Relaxed structures from a DFT study of an O vacancy near the interface of amorphous Al2O3 on β-Ga2O3(-201)

They can include metastable forms and reference structures, such as a clean host or a free molecule. Learned potentials proposed many of the starting structures, and made any amorphous part.

A periodic cell (Al96Ga120O323, charge +1, net moment 1 μB), relaxed in HSE06:
539
Lattice="10.9108 10.5813 0 -10.2616 10.5813 0 0 0 25.3893" pbc="T T T"
Al 0.436 9.854 0.039
Al 0.815 20.557 0.033
Ga 5.974 8.709 0.109
Ga 3.683 6.678 0.214
Ga -4.674 8.622 0.161
Ga -0.704 2.302 0.326
Ga -2.546 10.722 0.328
Ga 3.929 17.198 0.254
Ga 1.724 4.251 0.443
Ga 8.186 10.747 0.441
Ga 1.92 14.768 0.45
Ga -0.364 12.6 0.499
O 3.411 4.871 0.81
O -5.194 6.865 0.75
O 5.445 6.979 0.778
O 3.591 15.401 0.848
O 0.412 15.827 0.786
O -3.001 9.052 0.992
O 7.609 9.101 1.023
O 1.008 2.679 1.052
O 0.42 5.514 1.057
O 4.752 9.959 1.109
O -6.259 12.548 1.146
O 1.294 13.173 1.1
O -2.195 6.122 1.163
O -5.769 9.846 1.185
O -0.729 10.926 1.193
O 9.942 11.079 1.172
O 6.505 14.588 1.17
O -4.008 14.665 1.228
O -1.963 16.778 1.204
O 2.606 7.683 1.292
O -0.105 8.445 1.307
O -8.718 10.443 1.325
O 1.819 10.392 1.335
O -3.592 11.989 1.311
O 6.974 12.017 1.261
O 4.19 12.483 1.251
O -1.548 13.883 1.271
O 2.902 18.275 1.322
O 0.234 19.094 1.332
O -1.781 3.39 1.42
Ga -4.167 5.856 2.02
Ga -3.829 16.509 2.042
Ga 4.623 14.32 2.094
Ga -5.889 14.357 2.083
Ga 1.034 7.157 2.248
Ga -1.922 8.014 2.164
Ga -7.33 9.287 2.151
Ga 3.208 9.258 2.17
Ga -8.2 12.189 2.226
Ga -1.587 18.627 2.188
Ga 2.401 12.143 2.27
Ga -5.165 11.334 2.351
Ga 5.386 11.366 2.422
Ga -0.873 15.524 2.377
Ga 1.372 17.921 2.393
Ga -1.232 4.946 2.495
Ga 7.58 13.476 2.487
Ga -3.033 13.456 2.552
Ga 0.566 20.735 2.638
Ga 0.249 10.057 2.653
O 2.762 3.216 3.107
O 4.94 5.326 3.142
O -3.51 7.353 3.113
O 5.218 15.874 3.112
O 7.119 7.38 3.182
O 3.056 13.774 3.172
O -0.337 17.291 3.226
O -0.705 6.699 3.263
O -6.936 11.008 3.26
O 3.631 10.953 3.312
O -4.775 13.105 3.344
O 5.814 13.094 3.34
O -2.943 4.631 3.369
O 2.078 6.014 3.428
O -6.326 8.17 3.444
O 4.285 8.183 3.422
O 1.478 8.801 3.426
O 9.247 9.468 3.443
O -2.526 15.182 3.358
O 2.371 16.604 3.405
O 0.618 1.107 3.481
O -1.348 9.411 3.452
O -4.14 10.245 3.529
O 6.45 10.255 3.513
O 0.919 11.636 3.478
O 0.248 14.482 3.482
O 1.799 19.476 3.457
O -0.065 3.927 3.561
O -1.92 12.324 3.589
O 8.644 12.344 3.6
Ga 3.776 6.498 3.973
Ga -4.618 8.528 4.013
Ga 5.975 8.543 4.036
Ga 4.088 17.059 3.97
Ga 1.662 4.342 4.063
Ga 1.949 14.933 4.062
Ga -0.592 2.278 4.162
Ga -2.472 10.662 4.153
Ga 8.106 10.688 4.172
Ga -0.255 12.842 4.163
Ga -0.83 6.871 5.136
Ga -7.057 11.112 5.133
Ga -0.5 17.457 5.124
Ga -3.031 4.757 5.224
Ga 3.521 11.088 5.177
Ga -4.879 13.221 5.206
Ga 5.7 13.217 5.204
Ga -2.676 15.34 5.204
Ga 1.385 8.937 5.269
Ga 1.712 19.552 5.307
O -1.322 5.194 5.72
O 0.853 7.26 5.742
O -7.501 9.444 5.74
O -5.364 11.534 5.716
O 5.222 11.527 5.719
O -3.174 13.652 5.732
O -0.969 15.78 5.707
O 1.187 17.855 5.714
O 3.073 9.415 5.753
O 7.398 13.65 5.751
O 1.503 4.474 5.927
O 3.676 6.597 5.872
O -4.722 8.694 5.899
O 5.868 8.701 5.91
O -6.03 14.416 5.949
O 1.814 15.058 5.92
O 3.984 17.17 5.866
O -0.716 2.389 6.005
O -4.179 5.952 5.956
O -1.973 8.041 5.957
O 0.213 10.154 5.992
O -2.566 10.831 5.994
O 8.011 10.833 6.007
O -8.192 12.291 5.963
O 2.387 12.283 5.973
O -0.38 12.972 5.998
O 4.552 14.411 5.954
O -3.83 16.525 5.952
O -1.639 18.63 5.95
O 0.528 20.756 6.003
Ga 4.863 5.376 6.946
Ga -6.478 8.356 6.943
Ga 0.508 1.143 6.998
Ga 2.684 3.248 6.976
Ga -0.299 4.139 6.992
Ga 1.903 6.221 6.963
Ga -3.533 7.483 6.963
Ga 7.063 7.481 6.959
Ga 4.102 8.342 6.957
Ga -1.353 9.58 6.99
Ga 9.23 9.589 7.002
Ga -4.327 10.479 6.974
Ga 6.256 10.478 6.989
Ga 0.829 11.708 6.996
Ga -2.154 12.605 7.016
Ga 8.428 12.607 7.029
Ga 3.003 13.827 6.976
Ga 0.033 14.724 6.995
Ga 5.174 15.957 6.954
Ga 2.227 16.813 6.955
O 2.842 18.377 7.928
O 0.919 2.9 7.996
O -1.862 3.577 8.009
O 3.107 5.02 7.989
O 0.344 5.657 7.996
O -5.315 7.122 7.978
O 5.283 7.118 7.978
O 2.522 7.777 7.952
O -3.126 9.228 7.991
O 7.463 9.225 7.996
O -5.867 9.893 7.976
O 4.712 9.89 7.979
O -0.943 11.362 8.005
O 9.637 11.363 8.014
O -3.718 12.03 7.992
O 6.864 12.026 8.006
O 1.245 13.485 7.996
O -1.535 14.16 7.997
O 3.424 15.604 7.987
O 0.674 16.25 7.989
O -2.5 6.418 8.218
O -0.312 8.516 8.221
O -8.712 10.644 8.217
O 1.871 10.637 8.22
O -6.534 12.769 8.208
O 4.048 12.765 8.21
O -4.362 14.895 8.211
O 6.218 14.896 8.216
O -2.167 17 8.214
O 0.017 19.101 8.218
Ga -3.013 4.761 8.811
Ga -0.808 6.844 8.795
Ga 1.383 8.955 8.778
Ga -7.016 11.086 8.763
Ga 3.564 11.084 8.77
Ga -4.856 13.225 8.793
Ga 5.724 13.225 8.797
Ga -2.683 15.343 8.806
Ga -0.479 17.43 8.796
Ga 1.71 19.546 8.779
Ga -5.408 7.248 9.848
Ga 5.18 7.245 9.849
Ga 0.796 3.039 9.86
Ga 2.988 5.145 9.861
Ga -3.231 9.357 9.857
Ga 7.356 9.356 9.863
Ga -1.058 11.486 9.865
Ga 9.526 11.488 9.872
Ga 1.123 13.619 9.86
Ga 3.311 15.727 9.862
O 0.314 1.353 10.404
O 2.498 3.463 10.401
O 4.681 5.578 10.428
O -3.718 7.679 10.418
O 6.87 7.677 10.419
O -1.54 9.802 10.409
O 9.047 9.802 10.412
O 0.64 11.932 10.402
O 2.824 14.044 10.402
O 5.003 16.161 10.429
O -0.363 4.231 10.637
O -6.573 8.432 10.621
O 4.016 8.43 10.623
O 1.264 9.082 10.635
O -4.39 10.565 10.615
O 6.196 10.563 10.62
O -7.131 11.213 10.623
O 3.454 11.211 10.627
O -2.215 12.686 10.635
O 8.369 12.688 10.643
O -0.037 14.813 10.633
O 1.589 19.667 10.634
O -3.108 4.888 10.676
O 1.837 6.33 10.67
O -0.911 6.982 10.66
O -4.959 13.346 10.654
O 5.625 13.347 10.658
O -2.78 15.469 10.671
O 2.161 16.915 10.666
O -0.585 17.566 10.659
Ga -5.939 9.98 11.622
Ga 4.647 9.978 11.625
Ga -8.903 10.86 11.628
Ga 1.683 10.857 11.63
Ga -3.775 12.105 11.645
Ga 6.81 12.106 11.65
Ga -1.915 3.654 11.661
Ga 0.263 5.761 11.686
Ga -2.692 6.628 11.714
Ga 2.461 7.867 11.662
Ga -0.497 8.732 11.666
Ga -6.724 12.989 11.664
Ga 3.862 12.99 11.667
Ga -1.59 14.234 11.655
Ga -4.558 15.107 11.71
Ga 6.027 15.109 11.713
Ga 0.588 16.343 11.684
Ga -2.366 17.209 11.713
Ga 2.786 18.45 11.663
Ga -0.172 19.315 11.668
O 0.118 10.29 12.619
O -8.276 12.392 12.632
O 2.31 12.392 12.63
O 0.443 20.873 12.621
O -4.263 6.071 12.699
O -2.061 8.178 12.655
O -7.707 9.611 12.663
O 2.879 9.609 12.666
O -5.525 11.754 12.714
O 5.06 11.755 12.718
O -3.327 13.88 12.735
O 7.256 13.881 12.739
O -6.134 14.541 12.657
O 4.451 14.542 12.659
O -3.937 16.65 12.697
O -1.736 18.759 12.656
O -0.871 2.581 12.839
O -1.465 5.415 12.777
O 0.685 7.536 12.784
O -4.902 8.914 12.836
O 5.684 8.912 12.837
O -2.739 11.029 12.839
O 7.847 11.03 12.843
O -0.546 13.161 12.833
O -1.137 15.999 12.772
O 1.011 18.12 12.782
O 1.299 4.677 12.857
O 1.625 15.261 12.855
O 3.466 6.844 12.951
O 3.791 17.426 12.953
Ga -1.042 11.484 13.347
Ga 0.824 3 13.392
Ga -3.218 9.354 13.412
Ga 7.367 9.354 13.412
Ga 9.545 11.485 13.351
Ga 1.147 13.582 13.388
Ga 2.968 5.15 13.453
Ga -5.423 7.274 13.464
Ga 5.164 7.271 13.462
Ga 3.292 15.732 13.457
Al -7.79 9.738 14.43
Al 2.797 9.732 14.434
Al -5.587 11.791 14.518
Al 4.996 11.795 14.521
Al -3.368 13.962 14.532
Al 7.213 13.962 14.535
Al -1.441 5.49 14.6
Al 0.562 7.645 14.597
Al -1.113 16.077 14.596
Al 0.887 18.23 14.594
O -6.135 10.155 14.939
O 4.452 10.156 14.941
O -3.96 12.343 14.999
O 6.625 12.343 15.005
O -2.042 3.872 15.085
O 0.193 5.978 15.117
O -8.964 10.821 15.149
O 1.624 10.821 15.145
O -1.711 14.458 15.075
O 0.52 16.565 15.117
O 2.49 18.824 15.149
O 0.739 2.903 15.219
O 2.164 8.238 15.156
O -1.174 11.564 15.184
O 9.412 11.568 15.188
O 1.064 13.484 15.213
O -4.589 15.108 15.21
O 5.997 15.11 15.215
O 2.882 5.042 15.26
O -2.562 6.675 15.32
O -5.234 7.375 15.309
O 5.348 7.374 15.307
O -3.314 9.492 15.254
O 7.269 9.495 15.252
O 3.206 15.624 15.264
O -2.238 17.258 15.317
O -0.597 8.758 15.4
O -6.73 12.886 15.361
O 3.856 12.892 15.365
O -0.271 19.343 15.397
Al -4.143 6.068 15.914
Al -3.819 16.65 15.91
Al -8.403 12.29 16.006
Al 2.184 12.29 16.001
Al -2.947 11.257 16.108
Al 7.637 11.252 16.108
Al -6.198 14.478 16.096
Al 4.388 14.484 16.11
Al -0.937 2.727 16.213
Al -5.009 9.053 16.159
Al 5.566 9.057 16.159
Al -0.084 10.359 16.168
Al 10.499 10.358 16.174
Al -0.609 13.315 16.207
Al 1.367 5.166 16.445
Al -2.123 8.299 16.425
Al 8.46 8.305 16.42
Al 1.7 15.755 16.448
Al 2.671 18.903 16.945
Al 2.338 8.318 16.956
O 0.111 1.368 17.125
O -4.617 10.709 17.052
O 5.973 10.708 17.064
O 0.438 11.956 17.119
O -2.278 12.843 17.069
O 8.303 12.826 17.087
O -0.095 4.173 17.182
O -1.86 10.213 17.233
O 8.727 10.207 17.231
O 0.238 14.761 17.176
O 1.506 6.793 17.349
O -3.827 8.092 17.343
O 6.753 8.087 17.33
O -6.63 9.042 17.251
O 3.948 9.051 17.252
O 1.841 17.385 17.345
O 2.66 4.189 17.426
O -3.66 5.261 17.397
O 2.994 14.792 17.442
O -3.331 15.832 17.388
O 1.036 9.458 17.454
O -7.658 11.607 17.541
O 2.932 11.615 17.54
O 1.364 20.031 17.461
O -1.278 7.206 17.712
O -5.165 14.104 17.671
O 5.423 14.115 17.676
O -0.953 17.792 17.706
Al -6.17 10.711 17.893
Al 4.42 10.724 17.912
Al -3.281 13.996 18.079
Al 7.299 14 18.084
Al -9.182 11.004 18.284
Al 1.408 11.009 18.274
Al -2.061 16.547 18.349
Al -2.387 5.963 18.365
Al 3.814 4.136 18.716
Al 0.324 7.436 18.689
Al 4.149 14.724 18.737
Al 0.659 18.037 18.669
Al -2.453 11.134 18.804
Al 8.115 11.155 18.8
Al -0.375 4.12 18.909
Al -0.03 14.715 18.904
O -2.125 4.273 18.974
O -1.785 14.862 18.978
Al -3.948 8.293 19.114
Al 6.624 8.304 19.093
O -3.634 12.499 19.157
O 6.944 12.525 19.18
O 0.467 16.356 19.534
O 4.162 5.59 19.646
O 0.107 5.758 19.556
O 2.099 7.925 19.627
O -5.903 11.028 19.645
O -3.107 6.823 19.73
O -5.651 8.36 19.725
O 4.921 8.367 19.702
O -3.029 9.654 19.705
O 7.546 9.659 19.691
O 4.688 11.043 19.664
O 4.505 16.159 19.695
O -2.809 17.405 19.704
O 2.446 18.51 19.657
O 0.446 2.893 19.865
O -0.285 8.602 19.931
O 1.496 10.768 19.946
O -1.112 11.296 19.888
O 9.453 11.284 19.896
O 0.788 13.484 19.863
O 0.055 19.183 19.92
O -9.102 10.777 19.958
O -6.785 13.535 19.988
O 3.81 13.545 20.01
Al -6.962 7.195 20.131
Al 3.607 7.206 20.101
Al -5.081 12.636 20.213
Al 5.534 12.666 20.287
Al 1.928 3.08 20.81
Al 1.233 9.122 20.838
Al 9.063 9.628 20.837
Al -6.177 9.732 20.799
Al 4.413 9.733 20.792
Al 2.261 13.68 20.824
Al -0.069 1.293 20.902
Al -1.524 9.633 20.866
Al 0.284 11.87 20.883
O -4.451 14.332 20.877
Al 1.565 19.708 20.86
O 6.119 14.315 21.012
Al 5.027 5.331 21.294
Al 0.314 5.819 21.301
Al 0.674 16.457 21.273
Al -2.609 6.515 21.403
Al 5.343 15.897 21.378
Al -2.281 17.115 21.363
O 1.668 4.67 21.661
O 1.983 15.276 21.671
O -1.36 5.247 21.849
O -6.494 6.891 21.823
O 4.113 6.875 21.782
O 2.914 9.434 21.766
O -7.66 9.481 21.797
O -1.012 15.852 21.768
O -1.958 8.056 21.938
O 0.024 10.273 21.917
O -1.622 18.638 21.88
O 0.333 20.838 21.917
O 1.561 1.851 21.959
O 0.896 7.314 22
O -4.905 12.084 21.951
O 5.728 12.06 21.981
O 1.9 12.423 21.95
O 1.226 17.938 22.027
O -4.183 6.264 22.101
O 5.546 9.324 22.073
O -5.034 9.362 22.087
O -3.837 16.795 22.088
O -1.111 2.214 22.244
O -2.424 10.617 22.292
O -0.728 12.845 22.253
O 8.146 10.509 22.369
Al -4.615 13.739 22.618
Al -1.616 14.322 22.587
O 4.305 4.394 22.706
Al -4.077 10.69 22.715
Al -5.111 7.685 22.834
Al 5.49 7.657 22.818
Al 6.476 10.654 22.754
Al 5.913 13.72 22.781
O 4.58 14.995 22.801
Al -1.716 3.738 22.906
Al 2.67 4.777 23.143
Al -0.981 11.249 23.219
Al 9.6 11.236 23.22
Al 2.939 15.367 23.185
O -3.409 3.695 23.514
Al 8.618 8.377 23.611
Al 3.094 9.411 23.556
Al -7.428 9.501 23.59
Al 1.763 1.755 23.678
Al 0.975 7.351 23.725
Al -1.972 8.279 23.689
Al 2.033 12.294 23.672
Al 1.292 17.998 23.762
O -3.693 8.023 24.002
O 6.928 7.983 23.974
O 2.108 3.435 24.146
O 3.357 11.12 24.105
O -7.079 11.249 24.082
O 2.226 14.025 24.126
O 2.219 6.139 24.198
O -0.727 7.025 24.241
O -6.294 8.233 24.206
O 4.268 8.165 24.174
O 2.52 16.755 24.23
O -0.445 17.639 24.197
O 1.521 8.928 24.261
O -4.526 13.287 24.343
O -1.854 14.959 24.284
O 1.89 19.581 24.277
O 0.268 1.049 24.356
O -0.84 4.128 24.42
O -1.192 9.724 24.383
O 9.452 9.743 24.414
O 0.567 11.567 24.382
O 5.575 12.995 24.422
O 6.163 10.495 24.499
O -4.325 10.659 24.486
O -1.92 12.283 24.66
O 8.588 12.252 24.686
Al -5.562 11.884 25.006
Al 4.795 11.545 25.154
Al 7.128 13.447 25.161
Al -1.026 16.288 25.169
Al -0.994 5.645 25.31
Al -3.001 13.742 25.289
